Relaxed crystal structures

Hf6N (P-31m), relaxed in PBEsol:
{"group": "P-31m", "cell": {"a": 5.519, "c": 5.067}, "sites": [["Hf", "6k", 0.328, 0, 0.2527], ["N", "1a", 0, 0, 0]]}
